Relaxed structures: amorphous Sb29Ge22Se49

A learned potential made each cell by melting and quenching, and DFT then relaxed it at 0 K.

A cell of the glass, with its volume free (Ge22Sb28Se48), relaxed in r2SCAN+rVV10:
98
Lattice="14.2177 0 0 0 14.2177 0 0 0 14.2177" pbc="T T T"
Se 13.38 13.658 0.081
Se 3.734 10.48 0.224
Sb 13.137 10.518 0.755
Se 11.237 5.704 0.928
Se 7.578 9.295 0.87
Ge 6.855 1.304 1.092
Se 4.542 0.57 1.305
Ge 13.442 4.86 1.263
Se 0.985 6.466 1.42
Ge 5.422 9.796 1.74
Sb 1.287 11.869 1.692
Ge 7.1 7.145 1.858
Se 6.634 3.552 1.961
Sb 3.264 2.793 2.15
Ge 14.065 8.422 2.227
Se 10.49 0.918 2.27
Ge 13.549 1.455 2.513
Sb 8.306 13.909 2.731
Se 4.927 7.697 2.785
Se 1.784 0.944 3.284
Se 5.52 11.598 3.261
Se 13.279 3.799 3.386
Sb 1.845 9.651 3.548
Se 12.176 7.821 3.606
Se 11.245 11.595 3.597
Ge 13.495 12.344 3.592
Se 8.626 6.972 3.693
Sb 9.086 3.354 3.914
Se 7.643 1.307 4.668
Sb 7.674 10.874 4.666
Se 13.226 0.212 4.841
Sb 3.945 3.699 4.929
Sb 7.151 5.214 5.002
Sb 1.731 5.598 5.23
Ge 10.837 13.54 5.182
Se 0.228 10.787 5.332
Ge 12.574 9.202 5.519
Sb 6.134 8.703 5.842
Sb 2.073 1.789 5.986
Se 10.634 2.902 6.074
Sb 12.266 4.929 6.122
Se 3.327 7.482 6.147
Se 3.343 11.873 6.114
Sb 4.371 0.045 6.555
Se 10.495 6.743 6.842
Se 7.132 12.3 6.773
Se 13.837 7.615 6.869
Sb 10.581 10.173 7.14
Ge 5.205 10.873 7.256
Se 11.867 12.432 7.327
Sb 8.42 5.354 7.573
Se 6.419 2.55 7.666
Ge 4.86 4.497 7.919
Ge 1.313 4.948 7.874
Sb 1.76 8.701 7.879
Sb 7.601 8.032 8.243
Se 13.286 4.251 8.487
Sb 13.982 1.09 8.621
Se 2.791 3.165 8.567
Se 1.26 13.136 8.947
Sb 10.324 2.732 9.111
Sb 11.728 8.534 9.277
Sb 3.684 14.103 9.431
Se 1.825 6.65 9.499
Sb 5.057 7.65 9.583
Ge 4.539 11.52 9.631
Sb 11.355 0.059 9.678
Sb 7.546 2.428 10.037
Se 7.744 14.041 10.018
Se 5.561 5.205 10.402
Se 8.594 10.983 10.371
Se 12.824 10.625 10.513
Se 2.748 10.285 10.651
Sb 9.222 8.371 10.811
Se 0.587 1.888 11.028
Ge 6.387 10.974 11.198
Se 10.028 5.557 11.431
Se 11.13 2.09 11.58
Ge 13.145 3.675 11.777
Ge 3.493 4.618 11.904
Sb 0.185 13.495 11.86
Se 5.905 8.649 11.953
Se 4.58 2.423 12.209
Se 13.534 7.148 12.155
Ge 8.098 13.693 12.392
Ge 12.916 9.445 12.547
Ge 3.414 8.738 12.586
Se 2.621 13.299 12.663
Ge 11.35 6.628 12.958
Se 10.554 8.948 13.199
Se 6.262 12.378 13.167
Se 10.103 12.728 13.154
Se 8.031 1.704 13.287
Ge 2.863 1.404 13.601
Ge 11.125 0.611 14.006
Se 14.145 3.149 14.033
Se 4.366 5.842 13.977
Sb 6.833 5.218 14.141

A cell of the glass, with its volume free (Ge22Sb30Se50), relaxed in r2SCAN+rVV10:
102
Lattice="14.2902 0 0 0 14.2902 0 0 0 14.2902" pbc="T T T"
Se 0.246 1.778 0.122
Se 3.213 11.363 0.238
Sb 6.536 0.727 0.339
Sb 11.379 12.764 0.324
Ge 7.437 7.613 0.584
Ge 4.162 9.215 0.57
Ge 7.958 11.083 0.93
Se 10.238 1.517 1.11
Se 0.169 5.187 1.245
Se 3.596 2.923 1.32
Se 6.015 5.815 1.326
Se 10.592 5.252 1.546
Sb 2.027 0.714 1.729
Ge 1.54 7.085 1.78
Sb 8.8 3.427 2.144
Se 5.971 12.054 2.115
Sb 13.496 13.238 2.19
Se 8.432 8.832 2.272
Sb 0.591 9.559 2.256
Sb 12.084 8.853 2.426
Sb 9.857 12.344 2.765
Se 4.585 9.135 2.917
Ge 12.077 3.853 3.227
Ge 4.877 6.794 3.173
Sb 11.353 0.564 3.3
Se 2.72 5.946 3.534
Sb 7.168 13.867 3.569
Se 4.552 0.341 3.971
Sb 0.669 1.812 4.049
Sb 12.128 11.22 4.099
Se 13.263 5.69 4.424
Sb 5.141 2.811 4.61
Se 9.873 3.6 4.628
Sb 2.743 12.29 4.72
Se 0.894 10.122 4.827
Se 6.243 5.89 4.906
Se 9.642 7.148 5.178
Ge 9.258 1.156 5.343
Se 0.764 13.885 5.409
Se 6.615 10.631 5.503
Sb 2.477 3.509 5.606
Ge 10.608 9.351 5.647
Ge 11.689 6.338 6.065
Ge 6.953 12.929 6.158
Sb 1.222 7.949 6.416
Se 3.894 8.45 6.354
Se 10.915 13.948 6.59
Ge 5.081 6.533 6.924
Se 12.801 2.756 7.013
Se 12.453 8.403 7.013
Se 5.967 2.533 7.14
Se 3.264 11.813 7.173
Sb 4.768 14.104 7.45
Ge 8.377 2.079 7.546
Ge 9.078 12.728 7.514
Ge 7.179 9.739 7.611
Se 2.24 1.958 7.7
Ge 11.453 4.583 7.796
Se 9.081 4.34 7.942
Se 7.266 7.32 7.901
Se 9.545 10.312 7.877
Sb 13.567 11.526 8.104
Se 0.935 5.59 8.432
Ge 0.372 3.231 8.456
Sb 1.472 9.629 8.834
Sb 4.231 4.886 8.997
Se 0.051 13.817 9.098
Se 5.935 10.295 9.482
Se 8.949 13.033 9.839
Ge 5.679 0.253 10.029
Se 10.384 7.359 10.037
Sb 8.211 1.209 10.126
Ge 11.835 5.435 10.127
Ge 11.663 2.028 10.174
Se 6.604 4.668 10.191
Se 12.107 11.228 10.248
Se 3.839 7.151 10.267
Sb 6.387 7.759 10.438
Se 13.974 8.568 10.48
Se 3.058 12.087 10.616
Se 14.107 2.656 10.659
Sb 0.054 6.074 10.964
Sb 3.856 1.951 11.112
Ge 13.181 13.182 11.06
Se 10.589 3.933 11.587
Sb 5.549 12.529 11.837
Se 11.682 0.427 12.046
Ge 10.326 7.544 12.391
Sb 1.776 10.764 12.371
Sb 5.338 4.039 12.458
Se 9.928 9.787 12.974
Se 0.276 12.827 12.991
Se 8.481 6.251 13.2
Se 7.955 13.434 13.199
Sb 4.002 0.129 13.324
Se 12.4 6.792 13.323
Se 7.452 2.849 13.353
Se 6.19 9.274 13.565
Ge 12.004 4.318 13.805
Sb 1.799 3.796 13.972
Se 2.836 7.393 14.054
Sb 12.271 10.119 14.103

A cell of the glass, with its volume free (Ge22Sb28Se48), relaxed in r2SCAN+rVV10:
98
Lattice="14.2364 0 0 0 14.2364 0 0 0 14.2364" pbc="T T T"
Sb 6.368 5.713 0.111
Ge 1.272 8.599 0.194
Se 9.17 11.946 0.498
Sb 13.025 12.296 0.481
Se 4.604 0.287 0.634
Sb 3.839 8.961 0.934
Se 10.327 8.341 1.35
Sb 11.039 1.872 1.401
Se 13.444 3.003 1.694
Se 3.047 3.681 1.788
Se 3.058 11.816 1.931
Se 14.16 9.62 1.983
Se 6.892 2.507 2.203
Sb 12.863 5.486 2.21
Ge 9.26 10.296 2.18
Ge 4.755 5.263 2.273
Ge 5.638 0.572 2.785
Sb 2.042 14.061 2.88
Se 7.172 9.498 2.998
Se 8.478 5.42 3.238
Sb 3.562 7.395 3.326
Se 7.244 13.201 3.329
Ge 9.887 3.451 3.409
Sb 11.992 8.657 3.385
Ge 6.434 4.261 3.79
Se 10.865 10.917 3.867
Sb 0.852 6.363 3.985
Se 12.043 0.436 4.106
Ge 5.805 11.334 4.073
Sb 1.609 10.321 4.319
Se 3.965 0.623 4.497
Se 0.503 12.651 4.456
Se 1.732 4.077 4.645
Se 11.703 4.661 4.555
Ge 13.369 2.616 4.72
Se 8.742 1.937 4.94
Sb 6.002 7.538 5.371
Se 13.649 9.606 5.711
Ge 10.662 1.007 5.897
Sb 6.067 3.59 6.365
Se 10.061 8.226 6.427
Se 6.872 11.267 6.396
Ge 13.943 7.239 6.5
Se 3.019 11.082 6.668
Se 1.214 1.228 6.766
Se 4.699 5.765 6.882
Ge 2.481 3.532 7.031
Ge 8.105 6.919 7.034
Se 11.929 2.661 7.161
Se 10.022 13.43 7.221
Sb 5.204 9.59 7.359
Sb 8.668 4.336 7.523
Sb 12.56 12.807 7.522
Se 1.902 7.89 7.607
Sb 3.156 14.094 8.024
Ge 11.883 7.762 8.15
Ge 9.186 10.009 8.276
Ge 1.177 10.299 8.258
Sb 6.69 0.486 8.377
Se 0.608 4.446 8.389
Sb 13.481 1.12 8.59
Se 11.163 5.631 9.021
Se 7.521 8.211 9.024
Sb 4.516 2.154 9.349
Sb 1.972 6.196 9.645
Se 5.642 12.639 9.58
Se 12.462 11.997 9.932
Se 10.967 9.106 10.064
Sb 7.652 4.157 10.239
Sb 1.54 13.316 10.338
Se 10.646 1.186 10.356
Ge 8.196 1.52 10.373
Sb 2.713 10.663 10.527
Se 14.165 7.494 10.621
Sb 9.592 6.91 10.751
Se 8.465 11.247 11.033
Sb 3.784 0.381 11.558
Sb 10.826 3.694 11.73
Ge 6.747 12.732 11.734
Ge 11.066 13.281 11.715
Se 13.556 3.645 11.946
Sb 6.28 9.43 11.853
Ge 13.46 5.956 12.294
Se 7.486 0.599 12.486
Se 2.213 2.144 12.695
Ge 1.062 10.34 12.66
Se 12.875 10.52 12.784
Se 5.599 3.745 12.897
Se 11.225 6.389 12.933
Ge 9.842 10.271 13.013
Se 12.821 0.164 13.113
Se 4.54 7.324 13.228
Se 8.115 8.391 13.288
Se 5.567 11.488 13.371
Se 9.554 3.194 13.953
Sb 1.623 12.598 14.034
Ge 3.986 2.55 14.198
Se 0.746 6.242 14.16

A cell of the glass, with its volume free (Ge22Sb30Se50), relaxed in r2SCAN+rVV10:
102
Lattice="14.4267 0 0 0 14.4267 0 0 0 14.4267" pbc="T T T"
Ge 1.141 2.327 0.128
Sb 10.403 3.483 0.078
Se 9.505 8.06 0.205
Se 4.057 10.814 0.195
Ge 0.997 5.273 0.288
Se 6.058 7.644 0.398
Sb 9.521 13.743 0.415
Se 12.052 5.323 0.889
Se 13.696 11.104 0.882
Se 8.244 4.496 1.154
Se 2.134 7.229 1.239
Sb 4.132 13.277 1.156
Sb 13.588 8.569 1.349
Se 6.722 13.393 1.811
Ge 12.26 0.083 1.988
Sb 9.913 11.384 2.147
Se 3.974 1.919 2.301
Se 13.848 1.969 2.292
Se 10.05 1.044 2.367
Sb 4.971 5.754 3.03
Se 11.609 8.508 3.037
Sb 6.42 1.23 3.094
Sb 12.547 11.986 3.092
Ge 11.22 5.917 3.183
Se 4.5 8.254 3.487
Sb 4.058 12.068 3.758
Se 13.721 5.933 4.004
Sb 8.441 7.858 3.98
Se 1.052 9.089 4.014
Se 1.581 12.882 4.199
Ge 2.883 2.444 4.36
Ge 0.414 2.113 4.56
Se 3.005 4.824 4.609
Sb 6.734 10.055 4.573
Sb 8.723 12.237 4.637
Se 11.419 3.165 4.946
Se 7.939 3.873 4.879
Sb 5.551 14.05 5.33
Se 12.021 14.082 5.265
Sb 6.645 6.085 5.354
Ge 2.918 7.958 5.426
Ge 13.553 4.035 5.503
Ge 1.269 10.912 5.505
Sb 13.227 8.004 5.669
Sb 10.777 10.878 6.076
Se 3.709 1.195 6.235
Sb 14.358 0.128 6.353
Ge 9.57 8.434 6.356
Se 3.197 10.179 6.726
Sb 9.648 3.592 6.795
Se 8.954 1.067 6.904
Se 11.215 6.77 6.983
Se 13.9 11.092 7.053
Ge 5.962 9.392 7.172
Ge 3.39 5.476 7.429
Ge 10.989 14.364 7.427
Se 0.567 7.126 7.472
Ge 14.34 4.867 7.737
Se 1.853 3.522 7.938
Se 5.455 4.061 7.997
Se 6.849 11.556 7.96
Se 7.98 7.96 8.109
Se 10.459 12.226 8.331
Sb 12.899 1.355 8.636
Sb 1.211 12.248 8.664
Se 6.631 0.622 9.387
Sb 5.065 12.588 9.456
Se 13.023 4.751 9.716
Ge 5.895 5.918 9.682
Ge 4.583 2.57 9.921
Se 3.442 6.481 10.049
Sb 1.367 9.7 10.03
Sb 9.019 9.72 10.145
Se 12.644 9.805 10.105
Sb 13.922 13.741 10.429
Se 1.824 0.572 10.479
Sb 11.145 7.693 10.469
Sb 8.509 3.122 10.686
Se 3.998 10.211 10.661
Ge 2.806 4.303 10.994
Ge 0.328 4.521 11.404
Se 6.147 4.058 11.496
Se 7.117 8.613 11.565
Ge 6.505 0.253 11.7
Se 6.292 12.345 11.81
Se 10.188 4.623 12.023
Se 9.592 11.431 12.381
Ge 2.755 14.033 12.445
Se 1.012 10.418 12.51
Sb 12.161 11.034 12.503
Ge 3.162 11.499 12.53
Se 8.454 1.309 12.577
Se 0.212 6.613 12.663
Se 4.564 1.183 12.827
Se 13.859 2.753 12.755
Ge 2.82 7.306 13.292
Sb 11.777 8.244 13.3
Se 3.252 4.777 13.421
Sb 7.818 6.149 13.606
Sb 7.542 9.742 13.871
Se 11.995 14.284 14.055
Se 1.259 14.174 14.255

A cell of the glass, with its volume free (Ge22Sb28Se48), relaxed in r2SCAN+rVV10:
98
Lattice="14.2334 0 0 0 14.2334 0 0 0 14.2334" pbc="T T T"
Ge 6.426 3.442 0.007
Se 6.105 5.89 0.046
Se 7.289 13.775 0.256
Se 12.579 7.529 0.797
Sb 1.861 5.781 0.862
Se 12.654 11.259 0.851
Se 1.173 13.695 1.057
Se 12.984 3.722 1.346
Sb 10.655 0.283 1.364
Sb 2.613 3.072 1.506
Sb 4.025 8.137 1.46
Se 9.387 9.296 1.49
Se 1.719 9.394 1.747
Ge 3.322 12.437 1.832
Sb 9.938 3.062 1.872
Sb 10.285 6.854 1.936
Se 7.339 2.692 2.038
Se 5.538 10.25 2.034
Ge 13.901 12.425 2.73
Ge 8.975 12.604 2.738
Se 4.301 0.234 2.884
Se 4.569 4.123 2.918
Ge 7.481 9.142 2.9
Sb 12.717 0.68 3.294
Se 7.219 6.847 3.322
Ge 0.761 7.597 3.395
Ge 1.819 11.025 3.706
Se 11.001 11.395 4.046
Se 3.111 7.344 4.309
Se 11.447 7.503 4.304
Se 1.333 3.628 4.488
Ge 3.266 5.007 4.691
Sb 13.286 5.173 4.796
Se 8.738 14.142 4.797
Se 7.371 10.417 4.874
Ge 11.113 13.677 4.959
Se 0.126 9.544 5.055
Ge 3.587 14.063 5.083
Se 8.603 4.718 5.403
Se 1.223 13.682 5.44
Sb 6.043 2.764 5.648
Sb 11.898 2.722 5.897
Ge 9.549 10.647 5.914
Sb 7.427 7.025 5.978
Sb 2.55 9.805 6.112
Se 4.934 12.354 6.051
Sb 10.128 8.051 6.45
Se 3.817 1.647 6.541
Se 4.79 4.892 6.528
Sb 0.288 2.59 7.202
Ge 1.786 12.139 7.247
Ge 8.962 12.827 7.195
Se 11.304 13.652 7.292
Se 1.698 6.514 7.377
Ge 8.771 4.04 7.68
Sb 13.594 5.352 7.718
Se 7.204 2.295 7.973
Se 13.045 8.713 8.133
Se 10.949 3.431 8.305
Sb 4.023 13.132 8.402
Se 7.699 9.698 8.811
Se 14.139 12.153 8.821
Se 8.206 5.971 8.921
Ge 2.64 5.907 9.422
Se 4.102 10.72 9.446
Se 13.615 1.649 9.588
Se 4.724 6.993 9.582
Sb 9.877 10.845 9.673
Se 2.734 3.551 9.826
Sb 0.547 9.667 9.902
Sb 11.297 8.36 10.01
Ge 6.248 5.034 10.219
Sb 6.925 13.604 10.233
Ge 6.318 10.97 10.309
Sb 1.026 13.691 10.77
Ge 0.639 3.205 10.944
Se 1.278 6.821 11.205
Sb 13.21 5.233 11.44
Se 4.836 14.1 11.646
Se 12.93 9.567 11.689
Se 11.557 2.825 12.088
Sb 7.379 6.768 12.136
Se 12.994 13.493 12.062
Se 1.748 11.43 12.322
Se 7.845 2.889 12.394
Sb 8.888 13.641 12.437
Sb 9.451 10.827 12.555
Sb 3.533 5.954 12.759
Sb 6.693 9.977 12.751
Se 1.175 1.975 12.885
Se 9.753 6.139 13.008
Se 3.764 8.522 13.076
Ge 9.816 3.735 13.47
Se 4.3 2.581 13.722
Ge 0.002 12.252 13.693
Sb 5.21 12.456 13.658
Ge 13.012 1.649 13.887
Ge 13.597 5.514 14.172

A cell of the glass, with its volume free (Ge22Sb30Se50), relaxed in r2SCAN+rVV10:
102
Lattice="14.4659 0 0 0 14.4659 0 0 0 14.4659" pbc="T T T"
Ge 3.786 4.57 0.091
Ge 10.752 14.268 0.108
Sb 4.456 2.054 0.922
Sb 10.127 3.37 1.022
Sb 8.033 1.409 1.321
Ge 13.671 4.603 1.297
Se 0.703 6.844 1.319
Se 5.328 13.566 1.262
Se 12.099 1.562 1.525
Se 1.867 11.654 1.507
Sb 0.263 13.714 1.474
Ge 2.391 5.184 1.994
Sb 7.45 5.912 1.989
Ge 11.852 11.589 2.031
Se 9.771 12.824 2.061
Se 3.807 8.645 2.239
Se 1.019 3.35 2.447
Sb 11.012 9.021 2.441
Ge 3.543 12.984 2.592
Sb 6.384 3.27 2.843
Se 8.581 9.808 3.103
Ge 5.323 7.071 3.228
Se 12.489 5.595 3.252
Se 2.316 0.378 3.534
Se 13.278 12.828 3.546
Ge 11.349 1.122 3.843
Se 3.76 5.343 3.977
Se 14.459 9.176 4.131
Se 8.833 6.063 4.32
Se 9.974 3.026 4.436
Ge 10.356 13.362 4.474
Se 4.267 12.009 4.682
Ge 8.21 8.239 4.905
Se 8.016 14.236 5.038
Se 13.325 1.702 5.084
Ge 1.009 11.266 5.147
Se 5.836 8.234 5.239
Sb 12.226 4.104 5.316
Sb 12.288 9.884 5.306
Ge 3.378 14.055 5.599
Sb 2.465 7.575 5.782
Sb 5.185 1.505 5.873
Sb 7.348 11.881 5.969
Se 0.406 5.953 6.21
Se 3.192 3.044 6.61
Sb 11.465 7.354 6.588
Se 13.6 11.577 6.908
Se 9.768 11.351 6.955
Se 2.446 9.987 7.069
Sb 8.728 1.921 7.209
Sb 9.108 8.831 7.389
Se 1.818 13.913 7.37
Ge 1.108 1.825 7.471
Se 6.384 4.359 7.528
Sb 10.949 0.039 7.659
Ge 3.532 6.46 8.023
Ge 6.465 0.577 8.13
Se 6.134 12.635 8.109
Ge 14.46 5.904 8.547
Sb 0.298 9.672 8.527
Ge 4.217 4.081 8.746
Sb 7.269 6.455 8.695
Se 5.197 8.018 8.783
Se 12.401 7.059 9.005
Se 9.813 3.562 9.129
Sb 11.962 2.19 9.383
Se 1.767 7.106 9.625
Se 1.601 2.541 9.95
Ge 14.059 3.881 9.947
Sb 13.637 13.216 9.908
Se 9.625 14.052 9.852
Se 5.188 1.195 10.072
Se 12.169 11.002 10.206
Sb 9.608 11.369 10.278
Se 3.119 12.481 10.396
Se 10.02 8.438 10.894
Sb 0.976 11.205 10.992
Se 6.471 10.064 11.244
Se 7.114 5.98 11.29
Ge 0.994 0.459 11.457
Sb 11.895 0.346 11.694
Ge 7.852 8.216 11.748
Sb 10.667 5.311 11.935
Sb 6.397 14.225 11.896
Se 13.858 7.358 12.229
Sb 13.456 4.681 12.457
Se 2.348 4.941 12.692
Se 13.863 1.651 12.913
Se 9.948 2.97 12.935
Se 9.599 11.917 12.857
Sb 4.044 12.796 12.9
Se 2.624 8.946 12.976
Se 2.47 0.351 13.418
Sb 6.577 2.208 13.443
Ge 1.374 7.001 13.43
Ge 7.284 11.136 13.406
Sb 10.771 8.897 13.839
Se 8.141 8.706 14.132
Se 5.54 6.19 14.188
Sb 4.808 8.722 14.338
Se 10.834 6.345 14.368
Se 12.81 12.476 14.41
